Relaxed structures from a DFT study of an O vacancy holding one H in amorphous In-Ga oxide (In:Ga = 1:5)

They can include metastable forms and reference structures, such as a clean host or a free molecule. Learned potentials proposed many of the starting structures, and made any amorphous part.

A periodic cell (Ga60HIn12O107, charge -1), relaxed in r2SCAN:
180
Lattice="12.9771 0 0 0 12.9771 0 0 0 12.9771" pbc="T T T"
H 11.333 1.702 0.065
O 6.293 3.169 0.092
O 4.132 4.523 0.144
Ga 2.776 8.323 0.053
Ga 8.368 9.384 0.096
Ga 11.483 7.29 0.203
O 12.407 9.929 0.17
O 11.376 5.375 0.26
In 10.926 11.364 0.504
O 8.558 5.702 0.619
Ga 5.216 5.918 0.595
O 2.248 12.51 0.683
O 0.904 2.744 0.788
O 9.241 2.809 0.77
O 5.054 12.264 0.813
Ga 12.882 4.289 0.943
O 3.588 6.913 0.917
O 10.012 8.14 0.912
O 3.875 1.805 0.966
Ga 9.93 4.502 1.218
Ga 2.678 5.301 1.232
In 7.348 12.144 1.178
O 7.492 8.179 1.293
O 2.016 9.33 1.439
O 9.008 10.666 1.498
O 12.684 7.662 1.609
O 4.803 9.533 1.587
Ga 5.507 2.409 1.657
O 6.996 1.244 1.815
Ga 2.301 2.34 1.849
Ga 10.411 1.73 1.889
Ga 0.113 9.511 1.943
O 11.372 3.374 1.993
Ga 8.928 7.022 1.973
O 10.943 12.906 1.978
O 5.781 6.367 2.276
Ga 5.971 8.283 2.262
O 0.336 11.429 2.413
O 2.965 3.97 2.533
Ga 1.833 12.416 2.461
Ga 0.071 6.185 2.647
Ga 3.305 9.711 2.662
Ga 4.852 12.355 2.666
O 6.246 3.599 2.9
O 9.622 5.428 2.869
O 11.329 10.147 2.961
O 6.478 11.54 2.988
O 1.962 6.24 3.083
Ga 9.535 9.782 3.079
O 1.892 1.11 3.225
O 3.293 11.472 3.192
O 4.848 0.965 3.514
O 9.455 1.919 3.498
Ga 11.813 11.931 3.507
O 9.064 8.053 3.571
Ga 5.913 5.186 3.736
In 7.32 2.049 3.917
In 12.32 3.877 3.926
O 0.853 8.789 3.896
O 12.349 1.78 4.022
O 6.282 8.638 4.014
O 3.638 8.587 4.085
Ga 2.612 4.767 4.258
O 12.284 6.012 4.374
Ga 2.135 7.563 4.386
O 8.781 10.674 4.526
O 4.379 5.218 4.739
O 7.339 5.968 4.67
Ga 7.171 11.574 4.686
O 1.297 3.588 4.793
Ga 7.693 7.785 4.826
Ga 10.657 1.532 4.876
In 9.199 4.905 4.866
O 10.831 12.653 4.943
Ga 1.115 1.678 4.98
O 7.512 0.362 5.138
O 0.031 11.444 5.068
Ga 4.43 1.179 5.291
Ga 0.069 9.651 5.294
O 5.546 2.589 5.431
Ga 4.99 9.116 5.36
O 10.811 3.538 5.457
O 8.034 3.339 5.58
O 2.256 6.285 5.724
O 5.879 10.745 5.666
O 11.6 8.641 5.934
O 2.707 1.323 5.982
Ga 11.784 6.796 5.963
O -0.001 1.053 6.393
O 10.137 6.053 6.429
O 8.142 8.574 6.383
Ga 12.057 12.344 6.443
O 5.476 7.724 6.518
O 3.673 9.95 6.5
In 9.341 10.208 6.502
O 4.795 0.073 6.746
O 9.95 1.39 6.722
In 4.346 6.013 6.735
Ga 8.236 0.686 6.82
Ga 6.59 3.195 6.764
O 0.936 9.566 6.955
O 11.042 10.941 7.222
Ga 4.749 11.293 7.224
Ga 10.397 3.108 7.257
O 8.212 11.896 7.286
O 12.814 6.377 7.431
O 5.821 4.662 7.582
Ga 1.575 5.992 7.665
Ga 2.561 9.198 7.695
Ga 3.255 0.823 7.824
O 7.255 1.835 7.907
O 3.007 4.745 7.878
O 2.728 7.388 8.092
In 6.877 8.397 8.082
In 12.143 9.421 8.082
Ga 0.064 1.38 8.242
O 11.989 2.977 8.228
Ga 9.822 6.132 8.283
O 9.259 4.037 8.392
O 5.861 10.37 8.425
O 12.564 12.548 8.362
O 8.113 6.691 8.482
O 4.502 2.015 8.587
O 3.332 12.054 8.585
O 1.817 1.774 8.706
O 10.761 7.895 8.791
Ga 7.417 11.233 8.809
O 8.491 9.74 8.932
Ga 3.937 3.685 9.073
In 6.707 5.439 9.334
O 5.681 7.292 9.437
O 0.396 8.535 9.53
O 2.992 9.445 9.486
O 11.14 5.513 9.57
Ga 12.267 6.976 9.748
In 6.241 1.457 9.773
O 1.02 6.075 9.797
Ga 11.956 3.894 9.85
Ga 2.13 7.767 10.024
O 11.659 10.365 10.127
Ga 11.946 12.222 10.085
O 7.336 12.521 10.084
Ga 9.001 3.536 10.218
O 5.46 3.975 10.202
Ga 2.944 11.156 10.168
O 12.748 1.233 10.312
In 9.892 9.082 10.388
O 10.298 0.168 10.461
Ga 1.538 2.151 10.56
O 2.989 3.539 10.755
O 0.488 3.709 10.84
O 8.234 5.123 10.765
O 7.885 2.253 10.905
O 10.637 3.076 10.856
O 3.289 6.52 10.911
Ga 4.876 7.463 11.032
O 1.212 11.123 10.963
Ga 1.87 5.07 11.171
Ga 8.796 12.381 11.213
Ga 0.052 9.507 11.341
O 11.665 7.862 11.419
O 2.233 0.77 11.515
O 4.975 1.435 11.47
Ga 11.305 1.427 11.52
O 8.446 8.15 11.589
O 4.059 11.599 11.576
O 1.485 8.335 11.777
Ga 4.797 3.28 11.862
O 9.484 10.715 11.87
Ga 8.01 6.425 12.037
O 4.319 8.901 12.05
O 6.114 6.524 12.118
O 12.2 12.489 12.113
Ga 1.069 12.478 12.253
Ga 3.846 0.321 12.56
O 6.893 10.561 12.743
O 8.44 0.296 12.774
Ga 5.056 10.513 12.777
Ga 7.797 2.101 12.855
O 1.333 5.356 12.95

A periodic cell (Ga60HIn12O107, charge -1), relaxed in HSE06:
180
Lattice="12.9771 0 0 0 12.9771 0 0 0 12.9771" pbc="T T T"
Ga 2.769 8.32 0.048
H 11.352 1.721 0.05
O 6.304 3.12 0.09
O 4.168 4.521 0.137
Ga 8.362 9.397 0.108
Ga 11.478 7.288 0.227
O 12.4 9.94 0.17
O 11.377 5.378 0.286
In 10.929 11.372 0.505
O 8.568 5.711 0.612
Ga 5.204 5.949 0.591
O 2.225 12.537 0.68
O 0.898 2.742 0.803
O 9.247 2.806 0.771
O 5.045 12.267 0.812
O 3.562 6.894 0.904
O 10.016 8.142 0.936
O 3.884 1.804 0.968
Ga 12.885 4.287 0.968
Ga 9.93 4.505 1.229
Ga 2.685 5.262 1.187
In 7.334 12.152 1.187
O 7.497 8.189 1.307
O 2.018 9.321 1.442
O 9.002 10.679 1.498
O 12.691 7.668 1.619
O 4.8 9.521 1.588
Ga 5.526 2.385 1.661
Ga 2.3 2.322 1.845
O 6.984 1.212 1.888
Ga 10.409 1.731 1.902
Ga 0.115 9.515 1.933
O 11.364 3.375 2.013
Ga 8.927 7.025 1.976
O 10.953 12.91 1.971
O 5.772 6.381 2.271
Ga 5.98 8.296 2.276
O 0.336 11.416 2.42
O 2.953 3.965 2.507
Ga 1.824 12.411 2.455
Ga 0.102 6.19 2.645
Ga 3.306 9.708 2.66
Ga 4.841 12.361 2.661
O 6.249 3.59 2.898
O 9.592 5.426 2.872
O 11.317 10.149 2.95
O 6.456 11.532 2.983
O 1.976 6.238 3.105
Ga 9.528 9.786 3.072
O 1.871 1.102 3.222
O 3.284 11.468 3.168
O 4.8 0.953 3.522
O 9.455 1.901 3.503
Ga 11.811 11.912 3.509
O 9.058 8.062 3.573
Ga 5.929 5.186 3.712
In 7.327 2.044 3.926
In 12.324 3.868 3.936
O 0.878 8.779 3.92
O 6.283 8.633 4.029
O 12.35 1.792 4.051
O 3.65 8.601 4.09
Ga 2.624 4.758 4.229
O 12.28 5.982 4.347
Ga 2.165 7.561 4.39
O 8.767 10.679 4.519
O 4.393 5.186 4.717
O 7.341 5.977 4.664
Ga 7.151 11.572 4.673
O 1.31 3.589 4.778
Ga 7.7 7.791 4.833
Ga 10.656 1.526 4.875
In 9.198 4.913 4.869
O 10.844 12.65 4.941
Ga 1.126 1.679 4.986
O 7.508 0.35 5.143
O 0.019 11.419 5.061
Ga 4.432 1.175 5.298
Ga 0.096 9.635 5.316
O 5.571 2.563 5.431
Ga 4.994 9.111 5.376
O 10.803 3.548 5.452
O 8.034 3.35 5.564
O 2.311 6.298 5.733
O 5.875 10.743 5.669
O 2.719 1.341 5.989
Ga 11.811 6.752 5.952
O 11.664 8.589 5.952
O 0.032 1.014 6.391
O 10.143 6.058 6.419
O 8.137 8.597 6.386
Ga 12.061 12.322 6.436
O 5.468 7.713 6.532
O 3.679 9.939 6.519
In 9.311 10.243 6.495
O 4.781 0.064 6.749
O 9.937 1.398 6.703
In 4.382 5.977 6.694
Ga 8.232 0.681 6.819
Ga 6.606 3.19 6.757
O 0.935 9.613 6.99
Ga 10.398 3.108 7.244
O 11.048 10.89 7.182
Ga 4.745 11.289 7.229
O 8.225 11.903 7.316
O 12.836 6.281 7.391
O 5.848 4.66 7.572
Ga 1.603 6.001 7.63
Ga 2.553 9.213 7.716
Ga 3.26 0.822 7.825
O 7.254 1.83 7.902
O 3.044 4.773 7.884
O 2.685 7.412 8.121
In 6.883 8.396 8.084
In 12.13 9.387 8.076
Ga 0.056 1.362 8.233
O 11.983 2.955 8.213
Ga 9.831 6.149 8.271
O 9.271 4.04 8.378
O 5.869 10.37 8.417
O 12.492 12.557 8.357
O 8.113 6.685 8.457
O 4.504 2.018 8.592
O 3.334 12.057 8.592
O 1.81 1.751 8.699
O 10.757 7.89 8.818
Ga 7.413 11.23 8.826
O 8.474 9.737 8.963
Ga 3.945 3.689 9.077
In 6.708 5.452 9.323
O 5.71 7.304 9.456
O 0.366 8.537 9.545
O 2.977 9.455 9.504
O 11.144 5.513 9.555
In 6.246 1.461 9.767
Ga 11.961 3.894 9.817
O 0.996 6.094 9.83
Ga 12.249 6.98 9.814
Ga 2.106 7.77 10.026
O 11.645 10.368 10.133
Ga 11.92 12.225 10.091
O 7.333 12.529 10.085
Ga 9.014 3.566 10.199
O 5.463 3.994 10.198
Ga 2.938 11.164 10.175
O 12.748 1.218 10.308
In 9.888 9.097 10.4
O 10.285 0.177 10.482
Ga 1.542 2.149 10.54
O 2.99 3.547 10.741
O 10.643 3.087 10.833
O 0.495 3.699 10.793
O 8.227 5.143 10.754
O 7.89 2.284 10.876
O 3.283 6.538 10.911
Ga 4.867 7.472 11.029
O 1.207 11.137 10.964
Ga 1.86 5.066 11.152
Ga 8.784 12.389 11.225
Ga 0.049 9.527 11.342
O 4.968 1.443 11.449
O 11.65 7.862 11.447
O 2.231 0.784 11.516
Ga 11.309 1.443 11.506
O 8.466 8.161 11.612
O 4.049 11.602 11.585
O 1.477 8.354 11.777
Ga 4.816 3.28 11.854
O 9.478 10.735 11.881
Ga 8.007 6.436 12.038
O 6.112 6.55 12.126
O 4.316 8.903 12.06
O 12.193 12.489 12.112
Ga 1.06 12.498 12.243
Ga 3.843 0.33 12.556
O 8.389 0.311 12.769
Ga 7.826 2.123 12.806
Ga 5.051 10.517 12.782
O 6.886 10.569 12.758
O 1.335 5.327 12.929

A periodic cell (Ga60In12O108), relaxed in r2SCAN:
180
Lattice="12.9771 0 0 0 12.9771 0 0 0 12.9771" pbc="T T T"
Ga 7.772 2.184 0.031
Ga 2.673 8.274 0.029
O 12.032 2.219 0.132
Ga 11.371 7.281 0.139
Ga 8.304 9.413 0.06
O 6.207 3.281 0.211
O 11.278 5.414 0.172
O 3.873 4.447 0.253
Ga 12.629 3.993 0.409
In 10.784 11.495 0.456
O 2.21 12.409 0.613
O 8.501 5.756 0.661
Ga 4.951 5.88 0.657
O 9.353 2.873 0.803
O 9.952 8.194 0.85
O 5.002 12.208 0.819
O 3.872 1.713 0.946
O 3.307 6.82 0.972
In 7.263 12.174 1.087
Ga 2.292 5.203 1.228
Ga 9.909 4.606 1.282
O 7.46 8.232 1.307
O 1.923 9.297 1.431
O 12.572 7.794 1.545
O 8.936 10.742 1.451
O 4.735 9.466 1.577
Ga 0.023 9.677 1.641
O 1.303 3.586 1.745
O 6.961 1.319 1.762
Ga 10.824 1.922 1.772
Ga 5.413 2.588 1.839
O 11.072 0.033 1.927
Ga 8.896 7.105 1.976
Ga 2.587 2.292 2.131
O 11.592 3.748 2.073
O 5.691 6.376 2.263
Ga 5.944 8.276 2.276
O 0.359 11.386 2.387
Ga 1.881 12.316 2.393
Ga 3.239 9.58 2.66
Ga 4.835 12.253 2.674
O 11.264 10.221 2.787
O 3.876 3.419 2.852
O 9.588 5.532 2.888
O 6.501 11.515 2.933
O 6.522 3.639 3.012
O 1.639 5.978 2.95
Ga 9.471 9.906 3.049
Ga 0.027 7.022 3.1
O 1.914 0.962 3.225
O 3.279 11.347 3.186
O 9.778 2.074 3.408
Ga 11.826 11.927 3.434
O 4.849 0.828 3.592
O 9.099 8.168 3.551
In 7.723 2.028 3.674
In 0.076 3.997 3.662
Ga 6.104 5.271 3.724
O 12.577 2.019 3.998
O 0.957 8.354 4.038
O 3.677 8.415 4.022
O 6.305 8.606 4.029
O 12.24 5.886 4.306
Ga 2.454 7.067 4.303
O 8.778 10.797 4.529
Ga 3.642 3.756 4.662
O 7.483 6.023 4.693
Ga 7.129 11.637 4.651
O 1.83 3.38 4.819
In 9.266 4.822 4.849
O 4.56 5.368 4.771
Ga 7.78 7.831 4.832
O 10.984 12.813 4.84
Ga 10.911 1.72 4.882
Ga 1.212 1.56 5.013
O 12.967 11.268 4.991
O 7.42 0.466 5.056
Ga 4.464 0.926 5.35
Ga 4.998 9.084 5.344
Ga 0.197 9.491 5.306
O 7.848 3.294 5.471
O 10.805 3.546 5.575
O 5.817 10.775 5.594
O 4.878 2.733 5.662
O 2.38 6.29 5.897
O 11.731 8.464 5.893
O 2.703 0.92 5.997
Ga 11.79 6.626 5.996
O 12.931 1.041 6.317
O 10.093 6.037 6.438
O 8.122 8.612 6.408
Ga 12.065 12.273 6.351
O 3.66 9.907 6.478
O 5.473 7.765 6.575
In 9.2 10.307 6.552
O 9.9 1.372 6.708
Ga 6.42 3.204 6.657
Ga 8.165 0.774 6.757
O 4.954 0.056 6.878
In 4.348 6.076 6.85
O 0.942 9.602 6.999
O 11.02 10.868 7.068
Ga 4.732 11.249 7.221
Ga 10.308 3.071 7.314
O 8.082 11.981 7.255
O 12.804 6.146 7.417
O 5.798 4.663 7.595
Ga 1.585 5.957 7.661
Ga 2.56 9.169 7.708
O 7.118 1.893 7.82
Ga 3.25 0.768 7.863
O 3.015 4.736 7.955
In 12.078 9.378 8.009
In 6.856 8.395 8.124
Ga 0.013 1.352 8.172
O 11.939 2.936 8.226
O 2.68 7.376 8.196
Ga 9.772 6.125 8.285
O 12.48 12.528 8.254
O 5.838 10.351 8.431
O 9.197 4.02 8.465
O 8.072 6.696 8.507
O 1.78 1.754 8.624
O 3.298 12.004 8.563
O 4.438 1.978 8.668
O 10.708 7.885 8.776
Ga 7.349 11.295 8.812
O 8.466 9.818 8.896
Ga 3.924 3.668 9.124
In 6.699 5.396 9.35
O 5.629 7.238 9.463
O 0.317 8.534 9.502
O 2.94 9.438 9.513
O 11.078 5.511 9.587
In 6.222 1.529 9.798
Ga 11.903 3.895 9.802
O 0.928 6.076 9.82
Ga 12.189 6.981 9.781
Ga 2.046 7.767 10.041
O 11.578 10.408 10.044
Ga 11.863 12.262 9.987
O 7.3 12.596 10.07
O 12.758 1.161 10.207
Ga 2.888 11.149 10.161
Ga 8.971 3.559 10.318
O 5.418 3.961 10.27
O 10.275 0.255 10.445
In 9.816 9.101 10.374
Ga 1.524 2.123 10.459
O 2.921 3.528 10.762
O 0.416 3.64 10.829
O 8.176 5.15 10.829
O 10.629 3.069 10.876
O 1.122 11.192 10.893
O 7.83 2.3 11.015
O 3.176 6.516 10.997
Ga 4.803 7.411 11.048
Ga 1.8 5.051 11.121
Ga 12.955 9.57 11.222
Ga 8.768 12.487 11.19
O 11.573 7.91 11.39
O 4.957 1.436 11.509
Ga 11.425 1.475 11.512
O 2.158 0.841 11.574
O 8.33 8.161 11.567
O 4.007 11.589 11.56
O 1.372 8.381 11.766
O 9.406 10.77 11.819
Ga 4.732 3.252 11.96
Ga 7.866 6.446 12.102
O 4.228 8.854 12.066
O 12.102 12.635 12.117
O 5.955 6.48 12.219
Ga 0.983 12.512 12.219
Ga 3.808 0.302 12.559
O 6.813 10.555 12.696
O 8.466 0.346 12.8
O 1.032 5.249 12.827
Ga 4.98 10.472 12.767
O 12.312 10.098 12.966

A periodic cell (Ga60HIn12O107, charge +1), relaxed in r2SCAN:
180
Lattice="12.9771 0 0 0 12.9771 0 0 0 12.9771" pbc="T T T"
Ga 7.799 2.085 0.005
O 6.356 3.325 0.067
Ga 11.483 7.23 0.147
Ga 2.733 8.345 0.066
Ga 8.301 9.385 0.082
O 12.331 9.948 0.093
H 11.377 1.832 0.209
O 4.091 4.473 0.227
O 11.326 5.226 0.171
In 10.838 11.374 0.426
Ga 12.934 4.222 0.527
O 0.836 2.625 0.642
Ga 5.138 5.923 0.599
O 8.427 5.7 0.688
O 2.191 12.634 0.684
O 9.355 2.805 0.913
O 3.514 6.915 0.923
O 10.029 8.019 0.908
O 5.011 12.252 0.86
O 3.839 1.781 1.07
Ga 9.816 4.567 1.119
In 7.327 12.122 1.156
Ga 2.58 5.351 1.308
O 7.478 8.167 1.303
Ga 5.446 2.585 1.525
O 12.7 7.659 1.528
O 1.97 9.347 1.475
O 8.983 10.576 1.484
O 6.882 1.288 1.649
O 4.777 9.53 1.612
Ga 2.207 2.351 1.799
Ga 0.045 9.553 1.806
Ga 10.338 1.587 2.045
Ga 8.919 7.015 1.999
O 10.762 12.752 2.011
O 12.887 4.805 2.294
O 5.706 6.37 2.283
Ga 5.953 8.276 2.266
O 0.304 11.426 2.366
Ga 1.794 12.424 2.446
O 2.84 3.961 2.54
Ga 3.285 9.744 2.67
Ga 4.86 12.367 2.71
O 9.764 5.361 2.827
O 6.161 3.574 2.918
Ga 0.032 6.571 2.945
O 11.342 10.048 2.971
O 6.518 11.576 2.999
O 1.95 6.264 3.136
Ga 9.528 9.74 3.083
O 1.766 1.139 3.24
O 3.261 11.516 3.188
O 11.667 2.129 3.252
Ga 11.77 11.863 3.449
O 9.127 1.883 3.517
O 9.051 8.001 3.595
O 4.972 0.889 3.715
Ga 5.885 5.183 3.723
In 7.079 1.86 3.832
O 0.691 8.508 3.968
O 6.257 8.612 4.024
In 12.406 3.886 4.09
O 3.583 8.664 4.135
Ga 2.611 4.779 4.277
O 12.243 6.011 4.529
Ga 2.182 7.559 4.49
O 7.372 5.908 4.598
O 8.837 10.648 4.554
Ga 7.204 11.508 4.712
Ga 10.462 1.628 4.8
In 9.264 4.92 4.833
O 4.379 5.172 4.769
Ga 7.652 7.74 4.841
O 10.925 12.812 4.827
O 1.36 3.532 4.88
O 12.947 11.37 5.013
Ga 1.526 1.674 5.054
O 7.439 0.3 5.208
Ga 12.94 9.579 5.277
O 10.844 3.458 5.435
Ga 4.982 9.113 5.391
Ga 4.752 1.1 5.531
O 5.821 2.585 5.516
O 5.866 10.732 5.677
O 2.263 6.237 5.767
O 11.476 8.644 5.979
O 0.059 1.197 6.063
O 2.977 1.29 6.088
O 8.373 3.532 6.084
Ga 11.729 6.814 6.103
Ga 12.024 12.394 6.323
O 8.124 8.518 6.391
O 10.141 5.96 6.514
O 5.49 7.689 6.501
O 3.681 9.952 6.554
In 9.363 10.116 6.559
O 9.893 1.336 6.689
In 4.352 5.997 6.775
Ga 8.197 0.608 6.878
Ga 6.763 3.251 6.92
O 0.902 9.518 6.913
O 5.001 0.051 7.008
Ga 10.059 3.125 7.206
O 11.05 10.993 7.172
Ga 4.784 11.247 7.298
O 8.21 11.822 7.317
O 12.828 6.448 7.522
O 5.792 4.633 7.672
Ga 1.588 6.011 7.734
Ga 2.52 9.218 7.714
Ga 0.042 1.576 7.944
O 3.008 4.747 7.904
Ga 3.294 0.804 7.964
O 7.299 1.798 8.014
O 2.741 7.413 8.108
In 6.874 8.373 8.103
In 12.132 9.486 8.096
O 12.478 12.791 8.148
O 11.825 2.991 8.158
Ga 9.791 6.057 8.365
O 5.874 10.316 8.491
O 1.755 1.82 8.621
O 9.201 4.042 8.595
O 8.119 6.7 8.558
O 3.273 12.034 8.611
O 4.498 2.001 8.716
O 10.769 7.922 8.785
O 8.517 9.707 8.927
Ga 7.43 11.195 8.859
Ga 3.989 3.717 9.076
In 6.736 5.444 9.405
O 5.665 7.281 9.451
O 0.382 8.585 9.545
O 2.957 9.473 9.51
O 11.147 5.51 9.6
Ga 12.27 6.986 9.678
Ga 11.886 3.84 9.819
O 1.038 6.104 9.793
In 6.26 1.426 9.859
Ga 11.902 12.39 9.899
Ga 2.114 7.806 10.054
O 11.677 10.513 10.061
O 7.329 12.497 10.128
O 5.475 4 10.238
Ga 2.913 11.176 10.219
O 12.736 1.184 10.348
Ga 8.999 3.516 10.389
In 9.906 9.075 10.399
O 10.293 0.234 10.487
Ga 1.494 2.149 10.497
O 2.981 3.554 10.732
O 0.449 3.716 10.826
O 8.221 5.121 10.889
O 3.273 6.549 10.94
O 7.901 2.2 11.041
O 10.663 3.062 10.971
Ga 4.853 7.505 11.033
O 1.193 11.178 11.005
Ga 1.906 5.082 11.117
Ga 8.809 12.428 11.226
Ga 0.051 9.588 11.294
O 11.637 7.85 11.389
O 2.253 0.792 11.452
O 5.007 1.474 11.585
O 8.421 8.161 11.606
O 4.046 11.634 11.602
Ga 11.361 1.401 11.655
O 1.444 8.373 11.794
O 9.446 10.714 11.832
Ga 4.803 3.334 11.855
Ga 7.937 6.465 12.091
O 6.051 6.558 12.148
O 4.276 8.925 12.07
Ga 1.014 12.589 12.233
O 12.152 12.595 12.244
Ga 3.82 0.346 12.592
O 6.847 10.565 12.74
Ga 5.012 10.53 12.798
O 8.546 0.275 12.858
O 1.334 5.356 12.901

A periodic cell (Ga60HIn12O107, charge +1), relaxed in HSE06:
180
Lattice="12.9771 0 0 0 12.9771 0 0 0 12.9771" pbc="T T T"
Ga 7.801 2.08 0.001
O 6.356 3.305 0.064
Ga 2.729 8.347 0.068
Ga 8.292 9.384 0.093
O 12.319 9.956 0.081
H 11.364 1.872 0.202
O 4.108 4.479 0.216
O 11.321 5.219 0.21
Ga 11.478 7.225 0.173
In 10.835 11.377 0.43
Ga 12.926 4.227 0.566
Ga 5.13 5.939 0.598
O 0.817 2.63 0.662
O 8.431 5.707 0.681
O 2.178 12.662 0.675
O 9.346 2.801 0.921
O 3.496 6.904 0.915
O 10.032 8.013 0.938
O 5.007 12.252 0.854
O 3.844 1.787 1.06
Ga 9.799 4.563 1.134
In 7.317 12.117 1.148
Ga 2.587 5.325 1.271
O 7.478 8.171 1.32
Ga 5.454 2.573 1.522
O 12.7 7.667 1.547
O 1.969 9.339 1.486
O 8.976 10.578 1.481
O 4.773 9.52 1.618
O 6.879 1.275 1.652
Ga 2.207 2.339 1.785
Ga 0.04 9.562 1.781
Ga 8.914 7.013 2.007
O 10.758 12.75 2.012
Ga 10.329 1.58 2.05
O 12.905 4.827 2.316
O 5.699 6.373 2.281
Ga 5.954 8.279 2.278
O 0.309 11.417 2.374
Ga 1.792 12.422 2.43
O 2.831 3.958 2.514
Ga 3.285 9.743 2.674
Ga 4.858 12.368 2.7
O 9.725 5.354 2.838
O 6.164 3.56 2.916
O 11.334 10.054 2.946
Ga 0.057 6.592 2.972
O 6.513 11.576 2.987
Ga 9.525 9.739 3.074
O 1.774 1.135 3.229
O 11.645 2.158 3.244
O 1.969 6.262 3.157
O 3.26 11.518 3.165
Ga 11.768 11.852 3.443
O 9.117 1.855 3.519
O 9.042 8.009 3.598
O 4.977 0.879 3.714
Ga 5.901 5.177 3.707
In 7.078 1.84 3.821
O 0.702 8.47 4.017
O 6.247 8.596 4.038
In 12.409 3.891 4.091
O 3.581 8.682 4.148
Ga 2.622 4.771 4.249
O 12.237 6.002 4.527
Ga 2.211 7.548 4.506
O 8.828 10.646 4.548
O 7.373 5.913 4.597
O 4.391 5.141 4.747
Ga 7.191 11.498 4.698
Ga 10.458 1.634 4.792
In 9.266 4.933 4.848
Ga 7.655 7.745 4.846
O 10.948 12.825 4.818
O 1.368 3.534 4.854
Ga 1.549 1.679 5.036
O 12.928 11.341 5.008
O 7.428 0.283 5.205
Ga 12.955 9.56 5.306
O 10.844 3.459 5.427
Ga 4.979 9.104 5.409
Ga 4.763 1.102 5.524
O 5.851 2.569 5.51
O 5.858 10.727 5.67
O 2.317 6.241 5.787
O 0.091 1.185 6.035
O 11.503 8.619 6.004
O 2.996 1.315 6.079
O 8.385 3.551 6.091
Ga 11.749 6.793 6.11
Ga 12.022 12.373 6.308
O 8.111 8.541 6.392
O 10.149 5.962 6.515
O 5.474 7.677 6.521
O 3.683 9.946 6.573
In 9.345 10.137 6.552
O 9.873 1.34 6.666
In 4.379 5.956 6.739
Ga 8.189 0.6 6.869
Ga 6.779 3.245 6.915
O 0.894 9.558 6.95
O 4.987 0.045 6.995
Ga 10.058 3.12 7.195
O 11.049 10.965 7.158
Ga 4.786 11.245 7.298
O 8.217 11.822 7.333
O 12.849 6.416 7.511
O 5.813 4.627 7.664
Ga 1.609 6.029 7.737
Ga 2.511 9.239 7.738
Ga 0.053 1.578 7.892
O 3.037 4.776 7.923
Ga 3.311 0.807 7.952
O 7.294 1.788 8.006
O 11.828 2.973 8.137
O 2.708 7.445 8.148
In 6.88 8.369 8.108
In 12.113 9.461 8.102
O 12.438 12.815 8.115
Ga 9.794 6.053 8.363
O 8.116 6.686 8.529
O 5.885 10.315 8.476
O 1.752 1.799 8.601
O 9.219 4.034 8.594
O 3.282 12.046 8.616
O 4.507 2.003 8.719
O 10.766 7.918 8.818
Ga 7.432 11.189 8.867
O 8.508 9.701 8.953
Ga 3.997 3.718 9.083
In 6.736 5.452 9.395
O 5.699 7.293 9.479
O 2.932 9.497 9.53
O 11.154 5.505 9.585
O 0.353 8.593 9.571
Ga 12.255 6.989 9.736
Ga 11.885 3.832 9.789
O 1.022 6.122 9.816
In 6.272 1.426 9.86
Ga 11.882 12.402 9.857
Ga 2.097 7.817 10.063
O 11.675 10.533 10.055
O 7.337 12.499 10.123
O 5.476 4.021 10.236
Ga 2.904 11.199 10.224
O 12.746 1.134 10.364
Ga 9.008 3.524 10.387
In 9.905 9.081 10.415
O 10.296 0.226 10.501
Ga 1.497 2.138 10.464
O 2.986 3.559 10.722
O 0.464 3.697 10.756
O 10.673 3.051 10.945
O 8.22 5.133 10.873
O 3.262 6.565 10.947
O 7.9 2.217 11.036
Ga 4.845 7.506 11.037
O 1.186 11.207 11.011
Ga 1.896 5.073 11.1
Ga 8.809 12.424 11.228
Ga 0.061 9.623 11.29
O 11.613 7.831 11.415
O 2.255 0.81 11.451
O 5.006 1.48 11.568
O 8.439 8.161 11.629
O 4.04 11.638 11.606
Ga 11.37 1.393 11.657
Ga 4.813 3.337 11.847
O 1.439 8.399 11.801
O 9.447 10.719 11.839
Ga 7.934 6.466 12.087
O 4.274 8.925 12.082
O 6.05 6.574 12.159
Ga 0.997 12.626 12.224
O 12.145 12.624 12.312
Ga 3.818 0.352 12.582
O 6.84 10.562 12.748
Ga 5.007 10.531 12.796
O 8.519 0.273 12.851
O 1.328 5.326 12.886
